Relaxed surfaces of NiPtSb2 (P-3m1)

Miller indices refer to the conventional cell with roughly a = 4.0 Å, c = 5.3 Å. A slab's termination, or an adsorbate's site, needn't be the most stable one. Unless it was free, the lattice is the bulk crystal's, which may come from another functional.

A (10-10) slab (3 Ni, 3 Pt and 6 Sb atoms), relaxed in RPBE:
12
Lattice="4.1432 0 0 0 5.3727 0 0 0 23.8482" pbc="T T F"
Sb 0 4.082 7.302
Pt 2.072 2.672 8.46
Ni 2.072 5.32 8.464
Sb 0 1.211 9.445
Sb 2.072 4.11 10.797
Ni 0 0 11.924
Pt 0 2.686 11.924
Sb 2.072 1.262 13.051
Sb 0 4.162 14.404
Ni 2.072 0.053 15.384
Pt 2.072 2.701 15.388
Sb 0 1.291 16.547

A (10-10) slab with C added as an adsorbate (1 C, 6 Ni, 6 Pt and 12 Sb atoms), relaxed in RPBE with the first 16 atoms held:
25
Lattice="4.1432 5.3727 0 -4.1432 5.3727 0 0 0 23.8482" pbc="T T F"
Sb 0 4.082 6.052
Sb 0 9.455 6.052
Ni -2.072 5.32 7.214
Ni 2.072 5.32 7.214
Pt -2.072 8.045 7.21
Pt 2.072 8.045 7.21
Sb 0 1.211 8.195
Sb 0 6.584 8.195
Sb -2.072 4.11 9.547
Sb 2.072 4.11 9.547
Ni 0 0 10.674
Pt 0 2.686 10.674
Ni 0 5.373 10.674
Pt 0 8.059 10.674
Sb -2.072 6.635 11.801
Sb 2.072 6.635 11.801
Sb 0.024 4.205 13.099
Sb 0.037 9.443 13.136
Pt -1.951 2.698 14.144
Ni 2.15 5.349 14.108
Ni -2.066 5.399 14.148
Pt 2.057 2.714 14.226
C -1.038 6.617 15.007
Sb 0.006 1.215 15.405
Sb 0.832 6.597 15.957

A (10-10) slab with C added as an adsorbate (1 C, 6 Ni, 6 Pt and 12 Sb atoms), relaxed in RPBE with the first 16 atoms held:
25
Lattice="4.1432 5.3727 0 -4.1432 5.3727 0 0 0 23.8482" pbc="T T F"
Sb 0 4.082 6.052
Sb 0 9.455 6.052
Ni -2.072 5.32 7.214
Ni 2.072 5.32 7.214
Pt -2.072 8.045 7.21
Pt 2.072 8.045 7.21
Sb 0 1.211 8.195
Sb 0 6.584 8.195
Sb -2.072 4.11 9.547
Sb 2.072 4.11 9.547
Ni 0 0 10.674
Pt 0 2.686 10.674
Ni 0 5.373 10.674
Pt 0 8.059 10.674
Sb -2.072 6.635 11.801
Sb 2.072 6.635 11.801
Sb 0 4.083 13.048
Sb 0 9.631 13.196
Pt -2.05 2.782 14.191
Pt 2.05 2.782 14.191
Ni -1.781 5.511 14.345
Ni 1.781 5.511 14.345
C 0 5.624 14.835
Sb 0 1.264 15.266
Sb 0 7.519 15.852

A (10-10) slab (6 Ni, 6 Pt and 12 Sb atoms), relaxed in RPBE with the first 16 atoms held:
24
Lattice="4.1432 5.3727 0 -4.1432 5.3727 0 0 0 23.8482" pbc="T T F"
Sb 0 4.082 6.052
Sb 0 9.455 6.052
Ni -2.072 5.32 7.214
Ni 2.072 5.32 7.214
Pt -2.072 8.045 7.21
Pt 2.072 8.045 7.21
Sb 0 1.211 8.195
Sb 0 6.584 8.195
Sb -2.072 4.11 9.547
Sb 2.072 4.11 9.547
Ni 0 0 10.674
Pt 0 2.686 10.674
Ni 0 5.373 10.674
Pt 0 8.059 10.674
Sb -2.072 6.635 11.801
Sb 2.072 6.635 11.801
Sb 0.013 4.163 13.165
Sb 0.013 9.535 13.165
Pt -2.058 2.7 14.134
Ni -2.058 5.42 14.139
Ni 2.086 5.42 14.138
Pt -2.058 8.072 14.135
Sb 0.014 1.274 15.29
Sb 0.016 6.647 15.29

A (10-10) slab with CH3 added as an adsorbate (1 C, 3 H, 6 Ni, 6 Pt and 12 Sb atoms), relaxed in RPBE with the first 16 atoms held:
28
Lattice="4.1432 5.3727 0 -4.1432 5.3727 0 0 0 23.8482" pbc="T T F"
Sb 0 4.082 6.052
Sb 0 9.455 6.052
Ni -2.072 5.32 7.214
Ni 2.072 5.32 7.214
Pt -2.072 8.045 7.21
Pt 2.072 8.045 7.21
Sb 0 1.211 8.195
Sb 0 6.584 8.195
Sb -2.072 4.11 9.547
Sb 2.072 4.11 9.547
Ni 0 0 10.674
Pt 0 2.686 10.674
Ni 0 5.373 10.674
Pt 0 8.059 10.674
Sb -2.072 6.635 11.801
Sb 2.072 6.635 11.801
Sb 0 9.472 13.115
Sb -0.001 4.191 13.154
Pt -2.078 2.72 14.175
Pt 2.077 2.722 14.176
Ni -2.072 5.422 14.155
Ni 2.071 5.422 14.156
Sb 0.001 1.294 15.247
Sb -0.001 6.65 15.308
C -0.001 1.472 17.449
H -0.197 2.52 17.7
H 3.351 6.2 17.847
H -3.162 6.535 17.822

A (10-10) slab with CH3 added as an adsorbate (1 C, 3 H, 6 Ni, 6 Pt and 12 Sb atoms), relaxed in RPBE with the first 16 atoms held:
28
Lattice="4.1432 5.3727 0 -4.1432 5.3727 0 0 0 23.8482" pbc="T T F"
Sb 0 4.082 6.052
Sb 0 9.455 6.052
Ni -2.072 5.32 7.214
Ni 2.072 5.32 7.214
Pt -2.072 8.045 7.21
Pt 2.072 8.045 7.21
Sb 0 1.211 8.195
Sb 0 6.584 8.195
Sb -2.072 4.11 9.547
Sb 2.072 4.11 9.547
Ni 0 0 10.674
Pt 0 2.686 10.674
Ni 0 5.373 10.674
Pt 0 8.059 10.674
Sb -2.072 6.635 11.801
Sb 2.072 6.635 11.801
Sb -0.007 4.03 13.151
Sb 0.007 9.403 13.151
Ni 2.072 5.3 13.995
Ni -2.071 5.316 14.085
Pt 2.071 7.955 14.176
Pt -2.072 7.969 14.37
Sb -0.045 1.076 15.285
Sb 0.046 6.449 15.284
C 2.072 3.272 16.441
H 1.177 3.872 16.641
H 2.967 3.871 16.642
H -2.072 7.773 17.112
